Relaxed point defects in CdP2 (P43212)

Each is one defect in a periodic cell, named by the atoms that it adds and removes. Nearby atoms may have rearranged, and its site needn't be the most stable one. Unless it was free, the lattice is the bulk crystal's, which may come from another functional.

One Cd vacancy (Cd63P128, charge +2), relaxed in r2SCAN:
191
Lattice="10.6348 10.6348 0 -10.6348 10.6348 0 0 0 19.8384" pbc="T T T"
Cd -7.253 11.419 0.931
Cd 3.32 11.433 0.949
Cd 3.317 16.76 0.936
Cd -1.939 6.073 0.964
Cd 3.332 6.092 0.977
Cd -1.961 11.427 0.959
Cd 8.642 11.482 0.967
Cd -1.955 16.796 0.989
P -3.796 4.279 1.275
P -3.757 9.574 1.294
P 1.525 9.582 1.307
P 6.84 9.625 1.311
P -3.767 14.941 1.305
P 1.516 14.927 1.303
P 1.585 4.177 1.351
P -9.117 9.67 1.353
P -8.089 8.1 2.445
P -2.734 13.414 2.447
P 2.565 2.688 2.54
P -2.8 2.799 2.519
P -2.728 8.06 2.456
P 2.556 8.073 2.467
P 7.926 8.168 2.474
P -5.381 10.472 2.484
P -0.092 10.478 2.511
P 5.198 10.498 2.501
P 10.593 10.631 2.54
P 2.549 13.41 2.451
P -5.392 15.834 2.499
P -0.094 15.825 2.52
P 5.205 15.798 2.467
P -0.112 5.072 2.559
P -6.422 8.955 3.623
P -6.414 14.26 3.602
P 4.169 14.302 3.649
P -1.127 3.55 3.664
P -1.118 8.959 3.664
P 4.184 8.979 3.663
P -1.122 14.302 3.664
P -1.054 19.717 3.669
Cd -4.612 7.106 3.972
Cd 0.677 7.098 3.993
Cd 6.036 7.183 3.991
Cd -4.595 12.443 3.977
Cd 0.687 12.459 3.999
Cd 5.956 12.451 4.034
Cd 0.679 17.82 4.005
Cd 3.524 4.668 5.842
Cd -1.787 4.582 5.924
Cd -7.071 9.847 5.899
Cd -1.817 9.939 5.911
Cd 3.49 9.952 5.921
Cd 8.835 9.994 5.919
Cd -1.832 15.261 5.911
Cd 3.482 15.258 5.908
P -3.645 6.423 6.238
P -3.663 11.748 6.245
P -3.652 17.093 6.248
P 1.641 17.068 6.247
P 1.67 6.447 6.258
P 1.65 11.761 6.257
P 6.971 11.767 6.281
P -8.867 11.678 6.409
P 2.523 2.779 7.405
P -5.166 5.403 7.398
P 0.176 5.399 7.423
P -2.753 8.05 7.437
P -5.16 10.718 7.426
P 0.145 10.725 7.419
P 5.464 10.729 7.435
P 0.143 16.033 7.415
P -5.172 16.066 7.406
P 2.556 8.07 7.464
P 7.877 8.081 7.454
P -10.467 10.764 7.49
P -2.778 13.376 7.454
P 2.548 13.381 7.458
P 7.863 13.387 7.484
P 2.55 18.673 7.458
P 1.05 3.771 8.64
P -4.27 9.074 8.601
P 1.041 9.099 8.618
P 6.368 9.102 8.627
P -4.272 14.445 8.594
P 1.042 14.416 8.619
P 6.355 14.43 8.628
P 1.045 19.697 8.623
Cd -0.811 2.001 9.013
Cd -6.11 7.264 8.956
Cd -0.789 7.281 8.956
Cd 4.524 7.303 8.972
Cd -6.041 12.607 9.004
Cd -0.797 12.609 8.963
Cd 4.517 12.614 8.974
Cd -0.805 17.901 8.959
Cd -3.324 4.497 10.89
Cd 2.012 4.501 10.899
Cd -8.649 9.8 10.879
Cd -3.321 9.809 10.865
Cd 1.994 9.811 10.882
Cd 7.306 9.806 10.896
Cd -3.33 15.118 10.896
Cd 1.998 15.123 10.882
P -1.513 6.338 11.213
P 3.814 6.336 11.229
P -1.514 11.648 11.219
P 3.806 11.646 11.224
P 9.116 11.645 11.242
P -6.845 11.651 11.22
P -1.509 16.96 11.227
P 3.813 16.96 11.219
P 0.115 0.112 12.424
P -5.202 5.436 12.421
P 0.11 5.441 12.413
P 5.434 5.434 12.428
P -2.543 7.847 12.379
P 2.775 7.842 12.39
P -5.205 10.751 12.403
P 0.114 10.753 12.417
P 5.427 10.751 12.428
P -7.859 13.163 12.39
P -2.544 13.153 12.388
P 2.773 13.155 12.386
P 8.085 13.16 12.396
P 0.116 16.057 12.418
P -2.544 18.469 12.388
P 2.776 18.468 12.386
P 1.153 1.622 13.578
P 1.148 6.942 13.583
P 6.472 6.938 13.592
P -4.166 6.954 13.574
P -4.173 12.25 13.576
P 1.145 12.26 13.58
P 6.459 12.261 13.589
P 1.149 17.573 13.574
Cd -0.661 3.464 13.924
Cd -5.981 8.787 13.923
Cd -0.661 8.786 13.927
Cd 4.655 8.775 13.931
Cd -5.975 14.092 13.934
Cd -0.665 14.096 13.936
Cd 4.65 14.098 13.924
Cd -0.665 19.409 13.927
Cd -3.456 5.985 15.835
Cd 1.851 5.982 15.842
Cd -8.765 11.314 15.837
Cd -3.45 11.308 15.839
Cd 1.853 11.298 15.838
Cd 7.162 11.296 15.841
Cd 1.856 16.63 15.843
Cd -3.451 16.632 15.856
P -1.615 4.169 16.183
P 3.7 4.182 16.182
P -6.929 9.508 16.18
P -1.621 9.486 16.187
P 3.688 9.481 16.181
P 9.01 9.495 16.181
P -1.614 14.823 16.194
P 3.688 14.811 16.172
P -5.416 10.529 17.343
P -0.112 10.524 17.345
P 5.191 10.521 17.341
P 10.518 10.538 17.332
P 5.197 15.845 17.331
P -2.522 2.543 17.371
P -0.106 5.19 17.355
P 5.202 5.218 17.353
P -7.827 7.883 17.375
P -2.51 7.853 17.381
P 2.787 7.861 17.381
P -7.827 13.193 17.38
P -2.514 13.192 17.378
P 2.788 13.189 17.372
P -0.107 15.86 17.354
P -2.509 18.512 17.402
P -1.011 1.519 18.535
P -6.329 6.835 18.535
P -1.005 6.818 18.547
P -1.01 12.147 18.54
P 4.29 12.147 18.536
P -6.309 12.163 18.531
P 4.291 6.827 18.553
P -0.996 17.487 18.562
Cd 0.835 3.31 18.908
Cd -4.484 8.637 18.877
Cd 0.82 8.64 18.88
Cd 6.131 8.649 18.889
Cd -4.476 13.977 18.889
Cd 0.82 13.964 18.882
Cd 6.13 13.951 18.859
Cd 0.849 19.319 18.87

One Cd vacancy (Cd63P128, charge -1, atomic moments summing to 0.5 μB), relaxed in r2SCAN:
191
Lattice="10.6348 10.6348 0 -10.6348 10.6348 0 0 0 19.8384" pbc="T T T"
Cd -1.963 6.102 0.979
Cd 3.321 6.104 0.973
Cd -7.319 11.433 0.967
Cd -1.983 11.443 0.966
Cd 3.339 11.447 0.963
Cd -1.979 16.788 0.979
Cd 3.325 16.781 0.967
Cd 8.723 11.464 1.051
P 1.559 4.225 1.339
P -3.814 4.303 1.284
P -9.152 9.639 1.328
P -3.788 9.6 1.304
P 1.526 9.605 1.3
P 6.854 9.627 1.298
P -3.788 14.941 1.297
P 1.52 14.932 1.3
P 2.535 2.727 2.533
P -2.779 2.82 2.487
P -0.127 5.116 2.538
P -8.085 8.117 2.455
P -2.753 8.09 2.466
P 2.556 8.096 2.461
P 7.89 8.135 2.47
P -5.413 10.5 2.5
P -0.101 10.498 2.502
P 5.217 10.507 2.496
P -2.758 13.426 2.457
P 2.555 13.422 2.459
P -5.407 15.84 2.501
P -0.096 15.83 2.51
P 5.204 15.832 2.493
P -0.016 21.247 2.615
P -6.452 14.295 3.623
P -1.125 3.591 3.672
P -6.463 9.01 3.67
P -1.125 8.983 3.664
P 4.184 8.997 3.658
P -1.134 14.317 3.661
P 4.178 14.318 3.658
P -1.101 19.687 3.654
Cd 0.672 7.111 3.988
Cd -4.653 7.168 4.007
Cd 6.016 7.174 3.997
Cd -4.641 12.479 3.998
Cd 0.676 12.477 3.999
Cd 5.996 12.477 4.008
Cd 0.669 17.832 4.007
Cd -1.817 4.605 5.897
Cd 3.467 4.576 5.92
Cd -1.848 9.959 5.913
Cd 3.483 9.956 5.918
Cd 8.851 9.983 5.922
Cd -7.297 10.091 5.868
Cd -1.84 15.281 5.917
Cd 3.472 15.285 5.915
P -9.127 11.893 6.136
P -3.671 6.444 6.253
P 1.65 6.441 6.254
P -3.687 11.771 6.257
P 1.639 11.77 6.258
P 6.966 11.766 6.262
P -3.674 17.093 6.258
P 1.64 17.1 6.258
P 2.522 2.721 7.446
P -5.182 5.418 7.416
P 0.142 5.413 7.419
P -8.093 8.109 7.435
P -5.21 10.73 7.392
P 0.132 10.733 7.418
P 5.456 10.734 7.419
P -10.47 10.77 7.411
P -5.182 16.045 7.407
P 0.136 16.06 7.419
P -2.789 8.077 7.455
P 2.537 8.073 7.453
P 7.861 8.083 7.453
P -2.784 13.395 7.456
P 2.535 13.396 7.458
P 7.852 13.389 7.468
P 1.043 3.791 8.62
P -4.3 9.122 8.606
P 1.031 9.107 8.617
P 6.351 9.106 8.619
P -4.289 14.427 8.621
P 1.028 14.432 8.619
P 6.346 14.428 8.62
P 1.031 19.752 8.615
Cd -0.789 1.973 8.943
Cd -6.142 7.309 8.933
Cd -0.808 7.286 8.942
Cd 4.513 7.29 8.946
Cd -6.146 12.618 8.94
Cd -0.81 12.619 8.952
Cd 4.513 12.613 8.953
Cd -0.799 17.95 8.956
Cd -3.325 4.5 10.87
Cd 1.989 4.498 10.864
Cd -8.647 9.822 10.861
Cd -3.339 9.819 10.865
Cd 1.99 9.819 10.87
Cd 7.312 9.826 10.868
Cd -3.328 15.143 10.87
Cd 1.99 15.143 10.872
P -1.512 6.34 11.214
P 3.802 6.341 11.215
P -6.831 11.662 11.217
P -1.519 11.658 11.212
P 3.804 11.658 11.216
P 9.122 11.667 11.216
P -1.515 16.981 11.216
P 3.804 16.984 11.209
P 0.109 0.127 12.414
P -5.21 5.444 12.41
P 0.11 5.441 12.418
P 5.426 5.444 12.416
P -2.553 7.845 12.374
P 2.766 7.846 12.379
P -5.211 10.759 12.419
P 0.106 10.76 12.412
P 5.427 10.759 12.417
P -7.867 13.164 12.383
P -2.553 13.163 12.376
P 2.765 13.163 12.377
P 8.083 13.166 12.383
P 0.108 16.08 12.417
P -2.551 18.484 12.381
P 2.767 18.485 12.378
P 1.142 1.632 13.582
P -4.174 6.946 13.578
P 1.141 6.949 13.581
P 6.46 6.95 13.581
P -4.175 12.265 13.58
P 1.141 12.266 13.577
P 6.46 12.266 13.582
P 1.143 17.586 13.58
Cd -0.672 3.47 13.925
Cd -5.989 8.786 13.924
Cd -0.675 8.788 13.917
Cd 4.646 8.788 13.92
Cd -5.989 14.105 13.921
Cd -0.673 14.106 13.918
Cd 4.647 14.106 13.917
Cd -0.669 19.428 13.92
Cd -3.463 5.986 15.84
Cd 1.844 5.989 15.843
Cd -8.789 11.313 15.844
Cd -3.471 11.307 15.842
Cd 1.848 11.305 15.837
Cd 7.172 11.314 15.846
Cd -3.469 16.63 15.844
Cd 1.847 16.631 15.841
P -1.625 4.176 16.188
P 3.688 4.183 16.179
P -6.948 9.498 16.181
P -1.633 9.493 16.18
P 3.687 9.494 16.178
P 9.008 9.498 16.181
P -1.631 14.814 16.179
P 3.682 14.814 16.172
P 5.193 5.217 17.346
P -5.441 10.531 17.346
P -0.125 10.529 17.341
P 5.193 10.529 17.339
P 10.509 10.537 17.347
P -0.125 15.85 17.342
P 5.19 15.845 17.334
P -2.521 2.552 17.391
P -0.118 5.203 17.356
P -7.848 7.875 17.383
P -2.524 7.866 17.384
P 2.787 7.872 17.381
P -7.846 13.195 17.381
P -2.53 13.191 17.381
P 2.786 13.189 17.374
P -2.526 18.51 17.384
P -6.343 6.832 18.538
P -1.021 6.83 18.55
P 4.288 6.835 18.55
P -6.343 12.157 18.543
P -1.024 12.152 18.542
P 4.29 12.152 18.536
P -1.021 17.474 18.546
P -1.028 1.512 18.563
Cd 0.817 3.318 18.921
Cd -4.503 8.644 18.889
Cd 0.814 8.646 18.887
Cd 6.133 8.654 18.896
Cd -4.507 13.968 18.891
Cd 0.814 13.967 18.886
Cd 6.127 13.965 18.883
Cd 0.818 19.302 18.898
